Relaxed structures from a DFT study of the reaction SiH3CH3(g) + H* → SiH2CH3* + H2(g) (exchange with a surface group; the two bonds swap partners) at a surface Si atom on H-covered Si(001)-2×1

They can include metastable forms, forms that only their symmetry keeps from distorting, and reference structures, such as a clean host or a free molecule. Many lattices were held, and may come from another functional. Learned potentials proposed many of the starting structures, and made any amorphous part.

A slab (1 C, 54 H and 113 Si atoms), relaxed in r2SCAN+rVV10 with the first 64 atoms held:
168
Lattice="15.3748 0 0 0 15.3748 0 0 0 27.5" pbc="T T F"
H 1.922 0.789 6
H 5.766 0.789 6
H 9.609 0.789 6
H 13.453 0.789 6
H 1.922 3.055 6
H 5.766 3.055 6
H 9.609 3.055 6
H 13.453 3.055 6
H 1.922 4.633 6
H 5.766 4.633 6
H 9.609 4.633 6
H 13.453 4.633 6
H 1.922 6.899 6
H 5.766 6.899 6
H 9.609 6.899 6
H 13.453 6.899 6
H 1.922 8.476 6
H 5.766 8.476 6
H 9.609 8.476 6
H 13.453 8.476 6
H 1.922 10.742 6
H 5.766 10.742 6
H 9.609 10.742 6
H 13.453 10.742 6
H 1.922 12.32 6
H 5.766 12.32 6
H 9.609 12.32 6
H 13.453 12.32 6
H 1.922 14.586 6
H 5.766 14.586 6
H 9.609 14.586 6
H 13.453 14.586 6
Si 1.922 1.922 6.968
Si 5.766 1.922 6.968
Si 9.609 1.922 6.968
Si 13.453 1.922 6.968
Si 1.922 5.766 6.968
Si 5.766 5.766 6.968
Si 9.609 5.766 6.968
Si 13.453 5.766 6.968
Si 1.922 9.609 6.968
Si 5.766 9.609 6.968
Si 9.609 9.609 6.968
Si 13.453 9.609 6.968
Si 1.922 13.453 6.968
Si 5.766 13.453 6.968
Si 9.609 13.453 6.968
Si 13.453 13.453 6.968
Si 0 1.922 8.327
Si 3.844 1.922 8.327
Si 7.687 1.922 8.327
Si 11.531 1.922 8.327
Si 0 5.766 8.327
Si 3.844 5.766 8.327
Si 7.687 5.766 8.327
Si 11.531 5.766 8.327
Si 0 9.609 8.327
Si 3.844 9.609 8.327
Si 7.687 9.609 8.327
Si 11.531 9.609 8.327
Si 0 13.453 8.327
Si 3.844 13.453 8.327
Si 7.687 13.453 8.327
Si 11.531 13.453 8.327
Si 3.877 0 9.683
Si 7.654 0 9.683
Si 11.564 0 9.682
Si 15.342 0 9.683
Si 3.877 3.844 9.684
Si 7.653 3.844 9.684
Si 11.562 3.844 9.682
Si 15.343 3.843 9.682
Si 3.877 7.687 9.683
Si 7.654 7.687 9.684
Si 11.562 7.687 9.682
Si 15.343 7.687 9.683
Si 3.877 11.531 9.682
Si 7.654 11.531 9.683
Si 11.563 11.532 9.681
Si 15.343 11.532 9.681
Si 1.922 0.001 10.955
Si 9.609 0.001 10.955
Si 1.922 3.844 10.955
Si 9.608 3.845 10.955
Si 1.922 7.687 10.956
Si 9.608 7.687 10.956
Si 1.922 11.532 10.953
Si 9.609 11.533 10.954
Si 5.765 0.001 11.124
Si 13.453 0.001 11.122
Si 5.765 3.847 11.126
Si 13.452 3.842 11.118
Si 5.765 7.687 11.125
Si 13.452 7.687 11.12
Si 5.765 11.531 11.124
Si 13.452 11.535 11.118
Si 1.922 1.923 12.269
Si 9.609 1.923 12.269
Si 1.924 5.765 12.271
Si 9.606 5.765 12.272
Si 1.921 9.611 12.267
Si 9.609 9.611 12.267
Si 1.922 13.453 12.268
Si 9.609 13.454 12.269
Si 5.765 1.923 12.525
Si 13.452 1.922 12.522
Si 5.765 5.769 12.532
Si 13.452 5.762 12.516
Si 5.764 9.609 12.526
Si 13.452 9.614 12.514
Si 5.765 13.453 12.525
Si 13.452 13.454 12.522
Si 0.109 1.923 13.76
Si 3.733 1.924 13.763
Si 7.797 1.924 13.762
Si 11.421 1.923 13.761
Si 0.105 5.762 13.755
Si 3.733 5.766 13.772
Si 7.797 5.767 13.772
Si 11.425 5.762 13.756
Si 0.104 9.615 13.754
Si 3.731 9.611 13.764
Si 7.798 9.611 13.763
Si 11.426 9.615 13.754
Si 0.109 13.454 13.76
Si 3.733 13.454 13.763
Si 7.797 13.454 13.762
Si 11.421 13.454 13.762
Si 0.716 0.001 14.978
Si 3.123 0.002 14.98
Si 8.405 0.002 14.98
Si 10.812 0.001 14.979
Si 0.715 3.844 14.979
Si 3.122 3.843 14.985
Si 8.406 3.843 14.985
Si 10.813 3.845 14.98
Si 0.698 7.689 14.967
Si 3.098 7.691 14.971
Si 8.43 7.692 14.973
Si 10.831 7.69 14.967
Si 0.715 11.532 14.978
Si 3.122 11.533 14.98
Si 8.406 11.532 14.98
Si 10.814 11.531 14.978
H 0.182 0 16.372
H 3.656 0.001 16.374
H 7.872 0.001 16.374
H 11.346 0.001 16.373
H 0.177 3.844 16.372
H 3.653 3.837 16.38
H 7.875 3.835 16.379
H 11.351 3.845 16.372
H 5.761 6.2 16.438
H 0.173 7.689 16.364
H 3.581 7.704 16.381
H 7.943 7.707 16.381
H 11.359 7.691 16.364
H 0.18 11.529 16.371
H 3.654 11.532 16.375
H 7.874 11.531 16.375
H 11.348 11.529 16.372
Si 5.767 6.32 17.922
H 4.832 8.612 18.143
H 6.599 8.654 18.119
H 4.582 5.588 18.436
H 6.991 5.642 18.42
C 5.733 8.1 18.488
H 5.747 8.143 19.58

A slab (1 C, 54 H and 113 Si atoms), relaxed in r2SCAN+rVV10 with the first 64 atoms held:
168
Lattice="15.3748 0 0 0 15.3748 0 0 0 27.5" pbc="T T F"
H 1.922 0.789 6
H 5.766 0.789 6
H 9.609 0.789 6
H 13.453 0.789 6
H 1.922 3.055 6
H 5.766 3.055 6
H 9.609 3.055 6
H 13.453 3.055 6
H 1.922 4.633 6
H 5.766 4.633 6
H 9.609 4.633 6
H 13.453 4.633 6
H 1.922 6.899 6
H 5.766 6.899 6
H 9.609 6.899 6
H 13.453 6.899 6
H 1.922 8.476 6
H 5.766 8.476 6
H 9.609 8.476 6
H 13.453 8.476 6
H 1.922 10.742 6
H 5.766 10.742 6
H 9.609 10.742 6
H 13.453 10.742 6
H 1.922 12.32 6
H 5.766 12.32 6
H 9.609 12.32 6
H 13.453 12.32 6
H 1.922 14.586 6
H 5.766 14.586 6
H 9.609 14.586 6
H 13.453 14.586 6
Si 1.922 1.922 6.968
Si 5.766 1.922 6.968
Si 9.609 1.922 6.968
Si 13.453 1.922 6.968
Si 1.922 5.766 6.968
Si 5.766 5.766 6.968
Si 9.609 5.766 6.968
Si 13.453 5.766 6.968
Si 1.922 9.609 6.968
Si 5.766 9.609 6.968
Si 9.609 9.609 6.968
Si 13.453 9.609 6.968
Si 1.922 13.453 6.968
Si 5.766 13.453 6.968
Si 9.609 13.453 6.968
Si 13.453 13.453 6.968
Si 0 1.922 8.327
Si 3.844 1.922 8.327
Si 7.687 1.922 8.327
Si 11.531 1.922 8.327
Si 0 5.766 8.327
Si 3.844 5.766 8.327
Si 7.687 5.766 8.327
Si 11.531 5.766 8.327
Si 0 9.609 8.327
Si 3.844 9.609 8.327
Si 7.687 9.609 8.327
Si 11.531 9.609 8.327
Si 0 13.453 8.327
Si 3.844 13.453 8.327
Si 7.687 13.453 8.327
Si 11.531 13.453 8.327
Si 3.876 0 9.682
Si 7.654 0 9.682
Si 11.564 0.001 9.682
Si 15.342 0 9.683
Si 3.876 3.843 9.682
Si 7.654 3.843 9.681
Si 11.567 3.842 9.679
Si 15.342 3.844 9.684
Si 3.876 7.688 9.682
Si 7.654 7.688 9.683
Si 11.564 7.689 9.682
Si 15.342 7.688 9.684
Si 3.876 11.531 9.683
Si 7.654 11.531 9.684
Si 11.563 11.531 9.683
Si 15.341 11.531 9.684
Si 9.613 3.838 10.946
Si 1.922 0.001 10.956
Si 9.609 0.002 10.952
Si 1.922 3.845 10.956
Si 1.922 7.687 10.957
Si 9.61 7.69 10.953
Si 1.921 11.531 10.956
Si 9.609 11.529 10.957
Si 5.764 0.001 11.122
Si 13.453 0.001 11.123
Si 5.764 3.844 11.122
Si 13.452 3.845 11.124
Si 5.764 7.688 11.122
Si 13.452 7.688 11.124
Si 5.764 11.531 11.123
Si 13.45 11.53 11.125
Si 1.921 1.923 12.27
Si 9.608 1.923 12.267
Si 1.924 5.766 12.272
Si 9.617 5.761 12.252
Si 1.92 9.61 12.27
Si 9.605 9.608 12.275
Si 1.921 13.453 12.27
Si 9.61 13.455 12.263
Si 5.764 1.923 12.523
Si 13.451 1.923 12.524
Si 5.765 5.766 12.521
Si 13.449 5.768 12.526
Si 5.764 9.61 12.525
Si 13.446 9.608 12.528
Si 5.764 13.454 12.521
Si 13.452 13.454 12.523
Si 7.808 5.772 13.732
Si 0.108 1.923 13.762
Si 3.733 1.923 13.763
Si 7.795 1.926 13.76
Si 11.419 1.924 13.763
Si 0.108 5.765 13.761
Si 3.737 5.766 13.767
Si 11.413 5.768 13.762
Si 0.106 9.61 13.762
Si 3.733 9.609 13.764
Si 7.793 9.602 13.768
Si 11.412 9.605 13.772
Si 0.109 13.453 13.762
Si 3.734 13.454 13.763
Si 7.797 13.457 13.753
Si 11.42 13.456 13.758
Si 0.716 0.001 14.98
Si 3.123 0.001 14.98
Si 8.402 0.002 14.976
Si 10.81 0.001 14.978
Si 0.717 3.844 14.981
Si 3.125 3.844 14.983
Si 10.806 3.846 14.978
Si 8.399 3.855 14.97
Si 0.713 7.688 14.979
Si 3.119 7.687 14.981
Si 8.372 7.676 15.003
Si 10.787 7.683 14.991
Si 0.716 11.531 14.98
Si 3.123 11.532 14.98
Si 8.404 11.537 14.973
Si 10.81 11.536 14.977
H 0.183 0 16.374
H 3.657 0.001 16.374
H 11.343 -0.001 16.373
H 0.182 3.844 16.374
H 3.658 3.843 16.378
H 11.338 3.848 16.373
H 7.862 3.862 16.363
H 0.181 7.687 16.374
H 3.641 7.691 16.38
H 11.337 7.672 16.379
H 0.183 11.532 16.375
H 3.657 11.532 16.375
H 11.344 11.545 16.372
H 7.879 11.57 16.369
H 7.867 15.372 16.37
H 6.192 6.421 16.806
H 5.755 9.452 16.782
Si 7.224 7.471 17.044
C 6.383 9.053 17.584
H 9.941 9.518 17.803
H 7.11 9.82 17.854
H 8.136 6.961 18.103
H 5.741 8.863 18.45
H 9.697 9.638 18.497

A slab (1 C, 54 H and 113 Si atoms), relaxed in r2SCAN+rVV10 with the first 64 atoms held:
168
Lattice="15.3748 0 0 0 15.3748 0 0 0 27.5" pbc="T T F"
H 1.922 0.789 6
H 5.766 0.789 6
H 9.609 0.789 6
H 13.453 0.789 6
H 1.922 3.055 6
H 5.766 3.055 6
H 9.609 3.055 6
H 13.453 3.055 6
H 1.922 4.633 6
H 5.766 4.633 6
H 9.609 4.633 6
H 13.453 4.633 6
H 1.922 6.899 6
H 5.766 6.899 6
H 9.609 6.899 6
H 13.453 6.899 6
H 1.922 8.476 6
H 5.766 8.476 6
H 9.609 8.476 6
H 13.453 8.476 6
H 1.922 10.742 6
H 5.766 10.742 6
H 9.609 10.742 6
H 13.453 10.742 6
H 1.922 12.32 6
H 5.766 12.32 6
H 9.609 12.32 6
H 13.453 12.32 6
H 1.922 14.586 6
H 5.766 14.586 6
H 9.609 14.586 6
H 13.453 14.586 6
Si 1.922 1.922 6.968
Si 5.766 1.922 6.968
Si 9.609 1.922 6.968
Si 13.453 1.922 6.968
Si 1.922 5.766 6.968
Si 5.766 5.766 6.968
Si 9.609 5.766 6.968
Si 13.453 5.766 6.968
Si 1.922 9.609 6.968
Si 5.766 9.609 6.968
Si 9.609 9.609 6.968
Si 13.453 9.609 6.968
Si 1.922 13.453 6.968
Si 5.766 13.453 6.968
Si 9.609 13.453 6.968
Si 13.453 13.453 6.968
Si 0 1.922 8.327
Si 3.844 1.922 8.327
Si 7.687 1.922 8.327
Si 11.531 1.922 8.327
Si 0 5.766 8.327
Si 3.844 5.766 8.327
Si 7.687 5.766 8.327
Si 11.531 5.766 8.327
Si 0 9.609 8.327
Si 3.844 9.609 8.327
Si 7.687 9.609 8.327
Si 11.531 9.609 8.327
Si 0 13.453 8.327
Si 3.844 13.453 8.327
Si 7.687 13.453 8.327
Si 11.531 13.453 8.327
Si 3.876 0 9.682
Si 7.654 0 9.683
Si 11.563 -0.001 9.681
Si 15.342 -0.001 9.681
Si 3.876 3.844 9.683
Si 7.654 3.844 9.684
Si 11.562 3.844 9.683
Si 15.343 3.844 9.683
Si 3.877 7.687 9.684
Si 7.653 7.687 9.684
Si 11.562 7.687 9.682
Si 15.343 7.688 9.683
Si 3.876 11.531 9.682
Si 7.654 11.531 9.683
Si 11.564 11.531 9.682
Si 15.342 11.531 9.682
Si 1.922 -0.001 10.954
Si 9.609 -0.001 10.953
Si 1.922 3.845 10.956
Si 9.608 3.844 10.956
Si 1.923 7.686 10.956
Si 9.608 7.686 10.955
Si 1.922 11.531 10.954
Si 9.61 11.531 10.953
Si 5.765 0.001 11.124
Si 5.765 3.845 11.125
Si 13.452 3.844 11.121
Si 5.765 7.685 11.126
Si 13.452 7.689 11.12
Si 5.765 11.531 11.123
Si 13.453 11.531 11.122
Si 13.452 15.372 11.119
Si 1.921 1.921 12.267
Si 9.61 1.92 12.266
Si 1.925 5.766 12.273
Si 9.605 5.766 12.272
Si 1.921 9.609 12.267
Si 9.61 9.61 12.266
Si 1.922 13.453 12.268
Si 9.609 13.452 12.268
Si 5.764 1.923 12.525
Si 13.452 1.918 12.517
Si 5.764 5.763 12.532
Si 13.452 5.768 12.518
Si 5.764 9.609 12.523
Si 13.453 9.61 12.522
Si 5.764 13.453 12.524
Si 13.452 13.452 12.522
Si 0.105 1.918 13.755
Si 3.731 1.921 13.762
Si 7.798 1.919 13.76
Si 11.424 1.917 13.756
Si 0.106 5.767 13.757
Si 3.733 5.764 13.775
Si 7.795 5.764 13.772
Si 11.424 5.768 13.757
Si 0.109 9.609 13.759
Si 3.732 9.608 13.761
Si 7.797 9.61 13.757
Si 11.422 9.61 13.76
Si 0.109 13.452 13.76
Si 3.733 13.453 13.763
Si 7.796 13.452 13.761
Si 11.421 13.452 13.761
Si 0.715 0 14.978
Si 3.123 0 14.98
Si 8.405 -0.001 14.979
Si 10.812 -0.001 14.978
Si 0.703 3.842 14.971
Si 3.106 3.839 14.978
Si 8.423 3.838 14.973
Si 10.826 3.842 14.969
Si 0.714 7.687 14.978
Si 3.121 7.69 14.984
Si 8.407 7.692 14.976
Si 10.814 7.688 14.977
Si 0.716 11.531 14.978
Si 3.123 11.53 14.979
Si 8.404 11.53 14.978
Si 10.812 11.531 14.979
H 5.786 5.612 16.347
H 0.18 0.001 16.371
H 3.655 0 16.374
H 7.872 -0.001 16.374
H 11.347 0.001 16.372
H 0.171 3.841 16.365
H 3.605 3.82 16.382
H 7.925 3.812 16.378
H 11.355 3.843 16.365
H 0.177 7.688 16.371
H 3.648 7.704 16.379
H 7.878 7.71 16.371
H 11.346 7.687 16.372
H 0.182 11.53 16.372
H 3.657 11.53 16.373
H 7.87 11.528 16.372
H 11.345 11.531 16.373
H 5.751 3.715 17.828
Si 5.749 5.197 17.777
H 8.15 5.581 18.269
H 4.47 5.682 18.356
C 7.204 5.897 18.714
H 7.18 6.989 18.714
H 7.189 5.559 19.753

A slab (1 C, 54 H and 113 Si atoms), relaxed in r2SCAN+rVV10 with the first 64 atoms held:
168
Lattice="15.3748 0 0 0 15.3748 0 0 0 27.5" pbc="T T F"
H 1.922 0.789 6
H 5.766 0.789 6
H 9.609 0.789 6
H 13.453 0.789 6
H 1.922 3.055 6
H 5.766 3.055 6
H 9.609 3.055 6
H 13.453 3.055 6
H 1.922 4.633 6
H 5.766 4.633 6
H 9.609 4.633 6
H 13.453 4.633 6
H 1.922 6.899 6
H 5.766 6.899 6
H 9.609 6.899 6
H 13.453 6.899 6
H 1.922 8.476 6
H 5.766 8.476 6
H 9.609 8.476 6
H 13.453 8.476 6
H 1.922 10.742 6
H 5.766 10.742 6
H 9.609 10.742 6
H 13.453 10.742 6
H 1.922 12.32 6
H 5.766 12.32 6
H 9.609 12.32 6
H 13.453 12.32 6
H 1.922 14.586 6
H 5.766 14.586 6
H 9.609 14.586 6
H 13.453 14.586 6
Si 1.922 1.922 6.968
Si 5.766 1.922 6.968
Si 9.609 1.922 6.968
Si 13.453 1.922 6.968
Si 1.922 5.766 6.968
Si 5.766 5.766 6.968
Si 9.609 5.766 6.968
Si 13.453 5.766 6.968
Si 1.922 9.609 6.968
Si 5.766 9.609 6.968
Si 9.609 9.609 6.968
Si 13.453 9.609 6.968
Si 1.922 13.453 6.968
Si 5.766 13.453 6.968
Si 9.609 13.453 6.968
Si 13.453 13.453 6.968
Si 0 1.922 8.327
Si 3.844 1.922 8.327
Si 7.687 1.922 8.327
Si 11.531 1.922 8.327
Si 0 5.766 8.327
Si 3.844 5.766 8.327
Si 7.687 5.766 8.327
Si 11.531 5.766 8.327
Si 0 9.609 8.327
Si 3.844 9.609 8.327
Si 7.687 9.609 8.327
Si 11.531 9.609 8.327
Si 0 13.453 8.327
Si 3.844 13.453 8.327
Si 7.687 13.453 8.327
Si 11.531 13.453 8.327
Si 3.876 0 9.682
Si 7.654 0 9.682
Si 11.563 0 9.682
Si 15.341 0.001 9.682
Si 3.876 3.843 9.682
Si 7.654 3.844 9.682
Si 11.565 3.843 9.681
Si 15.342 3.844 9.682
Si 3.876 7.688 9.683
Si 7.654 7.688 9.683
Si 11.562 7.688 9.683
Si 15.342 7.688 9.683
Si 3.876 11.531 9.683
Si 7.654 11.531 9.683
Si 11.563 11.53 9.683
Si 15.342 11.531 9.683
Si 1.921 0.001 10.954
Si 9.609 0.001 10.953
Si 1.922 3.843 10.954
Si 9.61 3.843 10.952
Si 1.922 7.689 10.956
Si 9.608 7.689 10.956
Si 1.922 11.53 10.956
Si 9.608 11.53 10.956
Si 5.765 0 11.123
Si 13.452 0.001 11.121
Si 5.764 3.843 11.121
Si 13.453 3.844 11.122
Si 5.765 7.689 11.124
Si 13.452 7.687 11.122
Si 5.765 11.53 11.124
Si 13.452 11.531 11.122
Si 1.922 1.923 12.269
Si 9.609 1.922 12.268
Si 1.92 5.765 12.267
Si 9.611 5.764 12.265
Si 1.923 9.609 12.274
Si 9.606 9.609 12.273
Si 1.92 13.454 12.266
Si 9.61 13.454 12.266
Si 5.765 1.922 12.523
Si 13.452 1.922 12.523
Si 5.763 5.765 12.521
Si 13.451 5.765 12.522
Si 5.764 9.61 12.529
Si 13.451 9.609 12.522
Si 5.764 13.453 12.523
Si 13.452 13.455 12.52
Si 0.109 1.923 13.761
Si 3.734 1.923 13.764
Si 7.797 1.922 13.76
Si 11.42 1.923 13.762
Si 0.108 5.765 13.76
Si 3.732 5.765 13.759
Si 7.797 5.762 13.753
Si 11.42 5.765 13.761
Si 0.107 9.609 13.761
Si 3.734 9.611 13.773
Si 7.794 9.611 13.772
Si 11.421 9.609 13.763
Si 0.107 13.455 13.758
Si 3.732 13.454 13.759
Si 7.798 13.454 13.758
Si 11.422 13.455 13.759
Si 0.716 0 14.979
Si 3.123 0 14.979
Si 8.404 0 14.978
Si 10.812 0 14.978
Si 0.717 3.844 14.98
Si 3.124 3.846 14.981
Si 8.403 3.844 14.978
Si 10.81 3.844 14.979
Si 0.713 7.686 14.978
Si 3.12 7.683 14.98
Si 8.406 7.679 14.973
Si 10.812 7.686 14.98
Si 0.71 11.533 14.976
Si 3.115 11.537 14.98
Si 8.411 11.537 14.981
Si 10.818 11.533 14.978
H 0.182 -0.001 16.372
H 11.346 0 16.372
H 0.182 3.845 16.373
H 7.867 3.847 16.371
H 11.344 3.845 16.373
H 3.661 3.851 16.374
H 7.871 7.648 16.365
H 0.18 7.684 16.373
H 3.649 7.667 16.376
H 11.342 7.685 16.376
H 0.176 11.534 16.37
H 11.355 11.537 16.37
H 3.633 11.554 16.378
H 7.89 11.559 16.377
H 3.658 15.371 16.373
H 7.87 15.372 16.371
H 5.925 9.445 16.652
C 5.779 9.798 17.678
H 5.769 10.891 17.658
H 4.794 9.459 18.009
H 8.466 9.559 18.327
Si 7.119 9.165 18.815
H 7.075 7.683 18.911
H 6.94 9.725 20.178

A slab (1 C, 54 H and 113 Si atoms), relaxed in r2SCAN+rVV10 with the first 64 atoms held:
168
Lattice="15.3748 0 0 0 15.3748 0 0 0 27.5" pbc="T T F"
H 1.922 0.789 6
H 5.766 0.789 6
H 9.609 0.789 6
H 13.453 0.789 6
H 1.922 3.055 6
H 5.766 3.055 6
H 9.609 3.055 6
H 13.453 3.055 6
H 1.922 4.633 6
H 5.766 4.633 6
H 9.609 4.633 6
H 13.453 4.633 6
H 1.922 6.899 6
H 5.766 6.899 6
H 9.609 6.899 6
H 13.453 6.899 6
H 1.922 8.476 6
H 5.766 8.476 6
H 9.609 8.476 6
H 13.453 8.476 6
H 1.922 10.742 6
H 5.766 10.742 6
H 9.609 10.742 6
H 13.453 10.742 6
H 1.922 12.32 6
H 5.766 12.32 6
H 9.609 12.32 6
H 13.453 12.32 6
H 1.922 14.586 6
H 5.766 14.586 6
H 9.609 14.586 6
H 13.453 14.586 6
Si 1.922 1.922 6.968
Si 5.766 1.922 6.968
Si 9.609 1.922 6.968
Si 13.453 1.922 6.968
Si 1.922 5.766 6.968
Si 5.766 5.766 6.968
Si 9.609 5.766 6.968
Si 13.453 5.766 6.968
Si 1.922 9.609 6.968
Si 5.766 9.609 6.968
Si 9.609 9.609 6.968
Si 13.453 9.609 6.968
Si 1.922 13.453 6.968
Si 5.766 13.453 6.968
Si 9.609 13.453 6.968
Si 13.453 13.453 6.968
Si 0 1.922 8.327
Si 3.844 1.922 8.327
Si 7.687 1.922 8.327
Si 11.531 1.922 8.327
Si 0 5.766 8.327
Si 3.844 5.766 8.327
Si 7.687 5.766 8.327
Si 11.531 5.766 8.327
Si 0 9.609 8.327
Si 3.844 9.609 8.327
Si 7.687 9.609 8.327
Si 11.531 9.609 8.327
Si 0 13.453 8.327
Si 3.844 13.453 8.327
Si 7.687 13.453 8.327
Si 11.531 13.453 8.327
Si 3.876 0 9.682
Si 7.654 0 9.682
Si 11.564 -0.001 9.681
Si 15.342 0 9.683
Si 3.876 3.844 9.683
Si 7.655 3.844 9.684
Si 11.563 3.844 9.684
Si 15.341 3.844 9.683
Si 3.876 7.687 9.683
Si 7.655 7.687 9.684
Si 11.563 7.686 9.684
Si 15.341 7.687 9.683
Si 3.875 11.532 9.681
Si 7.653 11.532 9.681
Si 11.565 11.531 9.68
Si 15.342 11.531 9.682
Si 9.609 11.535 10.949
Si 1.922 0 10.955
Si 9.609 0 10.952
Si 1.921 3.842 10.954
Si 9.609 3.846 10.957
Si 1.921 7.686 10.956
Si 9.609 7.685 10.958
Si 1.922 11.531 10.955
Si 5.764 0 11.122
Si 13.452 0 11.123
Si 5.765 3.845 11.123
Si 13.451 3.844 11.124
Si 5.765 7.687 11.123
Si 13.452 7.686 11.124
Si 5.764 11.533 11.121
Si 13.453 11.531 11.122
Si 1.921 1.921 12.269
Si 9.61 1.921 12.265
Si 1.921 5.763 12.269
Si 9.608 5.765 12.28
Si 1.922 9.609 12.269
Si 9.61 9.614 12.26
Si 1.922 13.453 12.268
Si 9.609 13.454 12.267
Si 5.764 1.922 12.522
Si 13.451 1.921 12.524
Si 5.766 5.766 12.527
Si 13.448 5.765 12.528
Si 5.763 9.611 12.52
Si 13.452 9.609 12.522
Si 5.765 13.454 12.523
Si 13.452 13.452 12.523
Si 7.797 9.615 13.748
Si 0.109 1.921 13.762
Si 3.733 1.922 13.762
Si 7.797 1.922 13.754
Si 11.419 1.922 13.76
Si 0.108 5.764 13.762
Si 3.733 5.765 13.763
Si 7.794 5.766 13.775
Si 11.418 5.767 13.776
Si 0.109 9.609 13.761
Si 3.733 9.609 13.762
Si 11.419 9.611 13.755
Si 0.109 13.452 13.761
Si 3.733 13.453 13.762
Si 7.797 13.453 13.76
Si 11.42 13.452 13.761
Si 0.716 -0.001 14.979
Si 3.124 -0.001 14.979
Si 8.404 0.002 14.976
Si 10.81 0 14.977
Si 0.716 3.843 14.979
Si 3.123 3.843 14.98
Si 8.4 3.835 14.984
Si 10.808 3.838 14.987
Si 0.717 7.687 14.978
Si 3.124 7.687 14.979
Si 8.4 7.702 14.975
Si 10.809 7.699 14.983
Si 0.716 11.53 14.979
Si 3.123 11.53 14.979
Si 8.404 11.53 14.976
Si 10.811 11.53 14.977
H 0.182 -0.001 16.373
H 3.657 0 16.374
H 7.87 0.004 16.37
H 0.183 3.842 16.374
H 3.657 3.843 16.374
H 7.852 3.804 16.372
H 11.347 3.82 16.379
H 0.183 7.687 16.372
H 3.657 7.688 16.374
H 7.839 7.738 16.357
H 11.355 7.722 16.371
H 0.182 11.53 16.373
H 3.657 11.531 16.374
H 7.867 11.525 16.369
H 11.345 11.528 16.371
H 11.346 15.372 16.37
H 9.55 5.797 17.235
H 7.584 6.034 18.597
Si 9.056 6.221 18.571
H 9.354 7.666 18.73
H 9.659 4.153 19.79
C 9.883 5.216 19.906
H 10.968 5.338 19.864
H 9.547 5.526 20.899
